Relaxed structures from a DFT study of Ru on Ga's site in GaAl7N8 (Cm)

They can include metastable forms and reference structures, such as a clean host or a free molecule. Learned potentials proposed many of the starting structures, and made any amorphous part.

A periodic cell (Al28Ga3N32Ru, charge -1, net moment 4 μB), relaxed in DD-RSH-CAM:
64
Lattice="-5.0094 -6.2314 -5.3961 5.0094 -6.2314 5.3961 -5.0098 -6.2314 5.3975" pbc="T T T"
Al -4.989 -7.799 -2.699
N -4.373 -9.361 -1.824
Al -2.481 -9.35 -1.796
Al -7.515 -9.348 -1.801
N -4.414 -6.23 -1.797
Al -2.513 -6.23 -1.8
Al -2.481 -3.109 -1.796
N -6.887 -12.461 0.004
Al -4.96 -12.461 0.008
N -2.193 -12.462 0.021
N -6.958 -9.34 -0.006
Ga -5.017 -9.35 -0.008
N -1.901 -9.346 0.008
Al -4.994 -6.23 0.001
N -1.956 -6.23 0.003
N -1.902 -3.113 0.008
Al -7.506 -10.904 0.915
N -4.422 -10.913 0.943
Al -2.531 -10.89 0.922
N -4.393 -7.77 0.894
Al -2.501 -7.792 0.906
N 0.621 -7.8 0.907
Al -2.501 -4.667 0.906
N 0.621 -4.66 0.907
N 0.673 -10.749 0.993
N 0.673 -1.711 0.993
N -6.896 -14.014 2.723
Al -5.008 -14.021 2.713
N -1.894 -14.026 2.708
N -6.896 -10.908 2.723
Al -5.007 -10.902 2.713
N -1.894 -10.896 2.708
Al 0.02 -10.892 2.696
Al -4.989 -7.782 2.679
N -1.873 -7.81 2.69
Al 0.015 -7.797 2.685
Al 0.015 -4.662 2.685
N -1.873 -4.649 2.69
N -4.272 -6.229 3.368
N -4.41 -15.58 3.594
N -4.375 -12.461 3.556
Al -2.476 -12.461 3.592
N -4.41 -9.342 3.594
Al -2.506 -9.343 3.595
N 0.636 -9.329 3.572
Al -2.437 -6.229 3.576
N 0.57 -6.23 3.569
Al 2.477 -6.23 3.593
Al -4.993 -15.581 5.409
Ga -5.01 -12.461 5.391
N -1.894 -12.461 5.397
N -1.949 -9.35 5.39
Al -4.993 -9.342 5.409
Ga -0.008 -9.341 5.388
Al -2.5 -14.017 6.296
Al -2.5 -10.905 6.296
N 0.616 -10.92 6.29
Al -2.498 -7.787 6.311
N 0.587 -7.778 6.34
Al 2.477 -7.801 6.319
N -1.893 -14.012 8.094
N -1.893 -10.91 8.094
Al 0.02 -10.909 8.075
Ru -0.086 -12.461 10.692

A periodic cell (Al28Ga3N32Ru, charge -2, net moment 3 μB), relaxed in DD-RSH-CAM:
64
Lattice="-5.0094 -6.2314 -5.3961 5.0094 -6.2314 5.3961 -5.0098 -6.2314 5.3975" pbc="T T T"
Al -4.982 -7.795 -2.711
N -4.374 -9.362 -1.818
Al -7.515 -9.347 -1.806
Al -2.483 -9.349 -1.8
N -4.409 -6.23 -1.789
Al -2.51 -6.23 -1.797
Al -2.483 -3.111 -1.799
N -6.848 -12.461 0.001
Al -4.876 -12.461 0.002
N -6.951 -9.335 -0.016
Ga -5.015 -9.346 -0.003
N -1.899 -9.341 0.005
Al -4.992 -6.23 0.009
N -1.955 -6.23 0.007
N -1.899 -3.118 0.005
Al -7.493 -10.91 0.906
Al -2.515 -10.899 0.907
N -4.396 -7.769 0.9
Al -2.507 -7.793 0.909
N 0.614 -7.804 0.897
Al -2.507 -4.666 0.909
N 0.614 -4.655 0.897
N -4.422 -10.889 0.959
N 0.712 -10.722 1.019
N 0.712 -1.737 1.019
N -6.889 -14.011 2.729
Al -5.004 -14.025 2.715
N -1.889 -14.025 2.706
N -6.889 -10.912 2.729
Al -5.004 -10.897 2.716
N -1.889 -10.898 2.706
Al 0.027 -10.896 2.685
Al -4.987 -7.765 2.706
N -1.875 -7.814 2.688
Al 0.012 -7.799 2.678
Al 0.012 -4.66 2.678
N -1.875 -4.646 2.688
N -4.276 -6.23 3.361
N 0.563 -6.23 3.53
N -4.406 -15.579 3.597
N -4.37 -12.461 3.556
Al -2.471 -12.461 3.587
N -4.407 -9.344 3.597
Al -2.505 -9.344 3.59
N 0.636 -9.329 3.578
Al -2.46 -6.23 3.591
Al 2.483 -6.23 3.575
Al -4.985 -15.609 5.41
Ga -5.009 -12.461 5.39
N -1.894 -12.461 5.395
N -1.942 -9.356 5.38
Al -4.986 -9.313 5.41
Ga -0.005 -9.345 5.393
N 2.638 -6.23 5.386
Ru 4.82 -6.23 5.37
Al -2.507 -14.023 6.29
Al -2.507 -10.899 6.289
N 0.613 -10.922 6.296
Al -2.483 -7.781 6.302
Al 2.495 -7.792 6.303
N 0.587 -7.802 6.355
N -1.897 -14.022 8.079
N -1.897 -10.901 8.079
Al 0.023 -10.926 8.103

A periodic cell (Al28Ga3N32Ru, charge -3, net moment 2 μB), relaxed in DD-RSH-CAM:
64
Lattice="-5.0094 -6.2314 -5.3961 5.0094 -6.2314 5.3961 -5.0098 -6.2314 5.3975" pbc="T T T"
Al -4.98 -7.768 -2.747
Al -7.513 -9.359 -1.799
N -4.375 -9.346 -1.827
Al -2.486 -9.341 -1.807
N -4.409 -6.23 -1.776
Al -2.508 -6.23 -1.796
Al -2.486 -3.119 -1.807
N -6.769 -12.461 0.003
N -6.938 -9.347 -0.02
Ga -5.005 -9.33 0.001
N -1.91 -9.313 0.002
Al -4.998 -6.23 0.021
N -1.953 -6.23 0.008
N -1.91 -3.147 0.002
Al -7.466 -10.936 0.897
Al -2.491 -10.879 0.912
N -4.4 -7.754 0.925
Al -2.512 -7.781 0.92
N 0.611 -7.824 0.876
Al -2.512 -4.678 0.92
N 0.611 -4.636 0.877
N -4.411 -10.855 0.975
N 0.749 -10.77 0.998
N 0.749 -1.689 0.998
Al 0.029 -10.922 2.649
N -6.878 -14.005 2.733
Al -4.996 -14.037 2.721
N -1.893 -14.037 2.726
N -6.878 -10.917 2.733
Al -4.996 -10.886 2.721
N -1.892 -10.885 2.726
N -1.863 -7.812 2.689
Al 0.021 -7.808 2.664
Al 0.021 -4.651 2.664
N -1.863 -4.647 2.689
Al -4.992 -7.736 2.76
N -4.235 -6.23 3.425
N 0.574 -6.23 3.48
Al 2.51 -6.23 3.547
N -4.403 -15.587 3.604
N -4.366 -12.461 3.553
Al -2.47 -12.461 3.583
N -4.403 -9.335 3.604
Al -2.504 -9.332 3.597
N 0.634 -9.344 3.569
Al -2.429 -6.23 3.621
Al -4.993 -15.668 5.407
Ga -5.007 -12.461 5.39
N -1.903 -12.461 5.394
Ga 0.005 -9.361 5.397
Al -4.993 -9.254 5.407
N -1.929 -9.343 5.376
Al 0.268 -6.23 5.393
N 2.438 -6.23 5.379
Ru 4.472 -6.23 5.367
Al -2.511 -14.041 6.274
Al -2.511 -10.881 6.274
N 0.609 -10.937 6.321
Al -2.456 -7.755 6.293
Al 2.519 -7.812 6.309
N 0.598 -7.836 6.372
N -1.906 -14.04 8.051
N -1.906 -10.883 8.051
Al 0.017 -10.955 8.156

A periodic cell (Al28Ga3N32Ru, charge -5), relaxed in DD-RSH-CAM:
64
Lattice="-5.0094 -6.2314 -5.3961 5.0094 -6.2314 5.3961 -5.0098 -6.2314 5.3975" pbc="T T T"
Al -4.993 -7.785 -2.721
Al -7.52 -9.384 -1.828
N -4.396 -9.335 -1.795
Al -2.519 -9.338 -1.817
N -4.432 -6.24 -1.757
Al -2.532 -6.242 -1.785
Al -2.521 -3.146 -1.818
N -6.961 -9.375 -0.052
N -6.737 -12.473 0.03
Al -0.033 -9.504 -0.029
Ga -5.03 -9.315 0.035
N -1.956 -9.309 0.003
N -1.989 -6.242 0.015
Ga -0.032 -6.237 -0.017
N -1.962 -3.179 0.001
Al -0.04 -2.952 -0.039
N -2.584 -12.458 0.072
N 0.572 -7.845 0.83
N 0.571 -4.63 0.83
Al -7.493 -10.954 0.886
Al -2.496 -10.882 0.903
N -4.428 -10.845 0.978
N 0.724 -10.764 1.033
N -4.445 -7.753 0.967
Al -2.558 -7.782 0.953
Al -2.558 -4.7 0.953
N 0.74 -1.721 1.046
Al 0.083 -4.65 2.649
Al -5.007 -14.058 2.711
N -6.891 -14.001 2.735
N -1.893 -14.041 2.708
N -6.897 -10.947 2.732
Al -5.013 -10.89 2.714
N -1.894 -10.904 2.708
Al 0.014 -10.93 2.671
N -1.792 -7.852 2.67
Al 0.084 -7.832 2.651
N -1.793 -4.633 2.671
Al -5.099 -7.671 2.969
N -3.993 -6.245 3.355
N -4.389 -12.474 3.538
N 0.59 -6.241 3.489
N -4.4 -15.581 3.594
Al -2.493 -12.473 3.562
N -4.395 -9.372 3.59
N 0.612 -9.38 3.598
Al -2.509 -9.331 3.572
Al -2.256 -6.243 3.609
Al 2.673 -6.241 3.604
Ru 4.633 -6.267 5.043
N -1.945 -9.338 5.346
N -1.94 -12.471 5.371
Ga -0.013 -9.397 5.432
Al 0.354 -6.24 5.402
Al -0.02 -12.472 5.461
Al -2.563 -14.073 6.232
Al -2.564 -10.868 6.234
Al -2.474 -7.761 6.285
Al 2.54 -7.815 6.284
N 0.564 -10.963 6.369
N 0.593 -7.866 6.372
N -2.023 -14.124 7.979
N -2.02 -10.823 7.982
Al -0.087 -11.052 8.361

A periodic cell (Al28Ga3N32Ru, charge -4, net moment 1 μB), relaxed in DD-RSH-CAM:
64
Lattice="-5.0094 -6.2314 -5.3961 5.0094 -6.2314 5.3961 -5.0098 -6.2314 5.3975" pbc="T T T"
Al -5.019 -7.712 -2.793
Al -7.519 -9.368 -1.791
N -4.384 -9.328 -1.841
Al -2.499 -9.339 -1.804
N -4.403 -6.229 -1.765
Al -2.508 -6.232 -1.788
Al -2.503 -3.127 -1.808
N -6.753 -12.461 0.001
Ru -0.526 -12.453 -0.001
N -6.927 -9.35 -0.022
Ga -4.99 -9.332 -0.004
N -1.913 -9.32 0.009
Al -4.999 -6.232 0.026
N -1.96 -6.233 0.019
Ga -0.005 -6.225 -0.002
N -1.921 -3.15 0.006
Al -7.44 -10.934 0.901
Al -2.432 -10.934 0.926
N -4.411 -7.755 0.935
Al -2.524 -7.79 0.929
N 0.599 -7.83 0.864
Al -2.523 -4.676 0.926
N 0.6 -4.619 0.864
N -4.396 -10.849 0.981
N 0.786 -10.751 1
N 0.781 -1.695 0.998
Al -0.014 -10.979 2.6
N -6.867 -14.004 2.743
Al -4.985 -14.038 2.718
N -6.867 -10.924 2.742
Al -4.985 -10.883 2.719
N -1.862 -7.816 2.692
Al 0.024 -7.816 2.658
N -1.861 -4.644 2.688
Al 0.025 -4.642 2.658
N -1.923 -14.048 2.758
N -1.926 -10.872 2.769
Al -5.018 -7.727 2.789
N -4.219 -6.226 3.399
N 0.57 -6.229 3.451
N -4.408 -15.593 3.604
N -4.373 -12.462 3.561
Al -2.481 -12.462 3.596
N 0.621 -9.364 3.554
N -4.408 -9.329 3.605
Al -2.513 -9.322 3.612
Al -2.419 -6.229 3.618
Al 2.545 -6.243 3.553
N 2.378 -6.228 5.344
Al -5 -15.689 5.4
N -1.908 -12.462 5.403
Ga 0.017 -9.358 5.39
N -1.92 -9.34 5.383
Al -5.01 -9.214 5.394
Al 0.322 -6.23 5.384
Al -2.523 -14.051 6.264
Al -2.522 -10.874 6.271
N 0.6 -10.937 6.323
Al -2.433 -7.754 6.299
Al 2.579 -7.764 6.308
N 0.615 -7.842 6.376
N -1.925 -14.061 8.03
N -1.915 -10.876 8.043
Al 0.004 -10.959 8.167

A periodic cell (Al28Ga3N32Ru, charge -1, net moment 2 μB), relaxed in DD-RSH-CAM:
64
Lattice="-5.0094 -6.2314 -5.3961 5.0094 -6.2314 5.3961 -5.0098 -6.2314 5.3975" pbc="T T T"
Al -5.008 -7.807 -2.677
N -4.378 -9.366 -1.814
Al -2.487 -9.347 -1.799
N -4.414 -6.23 -1.796
Al -2.513 -6.23 -1.805
Al -2.487 -3.112 -1.799
Al -5.024 -12.461 0.002
Ga -5.008 -9.363 -0.003
N -6.956 -9.341 -0.007
N -1.906 -9.343 0.001
Al 0.003 -9.335 0.007
Al -4.994 -6.23 0.006
N -1.966 -6.23 0.001
Ga -0.01 -6.23 -0.008
N -1.905 -3.116 0.001
Al 0.004 -3.124 0.007
Al -7.535 -10.869 0.929
N -4.398 -10.945 0.926
Al -2.477 -10.916 0.899
N -4.398 -7.78 0.893
Al -2.509 -7.797 0.902
N 0.614 -7.791 0.908
Al -2.509 -4.663 0.902
N 0.613 -4.668 0.908
N 0.65 -10.697 1.031
N 0.65 -1.763 1.031
N -6.891 -14.013 2.714
Al -4.995 -14.013 2.703
N -1.903 -14.026 2.711
N -6.891 -10.909 2.714
Al -4.995 -10.909 2.703
N -1.903 -10.897 2.711
Al 0.002 -10.884 2.719
Al -5.011 -7.791 2.677
N -1.879 -7.801 2.689
Al 0.018 -7.793 2.691
N -1.879 -4.658 2.689
Al 0.018 -4.667 2.691
N -4.342 -6.23 3.333
Al -2.501 -6.23 3.542
N -4.413 -15.574 3.591
Al -2.511 -15.583 3.592
N -4.377 -12.461 3.559
Al -2.48 -12.461 3.596
N -4.413 -9.348 3.591
Al -2.511 -9.339 3.592
N 0.631 -9.324 3.582
N 0.585 -6.23 3.597
Al 2.516 -6.23 3.601
N -1.894 -12.461 5.398
N -1.946 -9.35 5.389
Ga 0.001 -9.328 5.393
Ru -4.881 -6.23 5.373
N -1.995 -6.23 5.396
N 3.038 -6.23 5.388
Al -2.507 -14.015 6.292
Al -2.507 -10.908 6.292
N 0.611 -10.911 6.289
Al -2.525 -7.822 6.326
Al 2.533 -7.774 6.295
N 0.611 -7.746 6.322
N -1.908 -14.021 8.085
N -1.908 -10.901 8.085
Al -0.002 -10.9 8.073
